Relaxed surfaces of Ba2PdSn6 (Amm2)

Miller indices refer to the conventional cell with roughly a = 4.7 Å, b = 4.8 Å, c = 25.1 Å. A slab's termination, or an adsorbate's site, needn't be the most stable one. Unless it was free, the lattice is the bulk crystal's, which may come from another functional.

A (001) slab (Ba2PdSn6), relaxed in r2SCAN with the first 5 atoms held:
9
Lattice="4.5602 0 0 0 4.6589 0 0 0 26.1097" pbc="T T F"
Sn 0 0 11.13
Ba 2.28 2.329 12.46
Pd 0 0 13.874
Sn 2.28 0 15.343
Sn 0 2.329 15.308
Ba 0 2.329 8.31
Sn 2.28 0 9.38
Sn 2.28 0 18.222
Sn 0 2.329 18.192
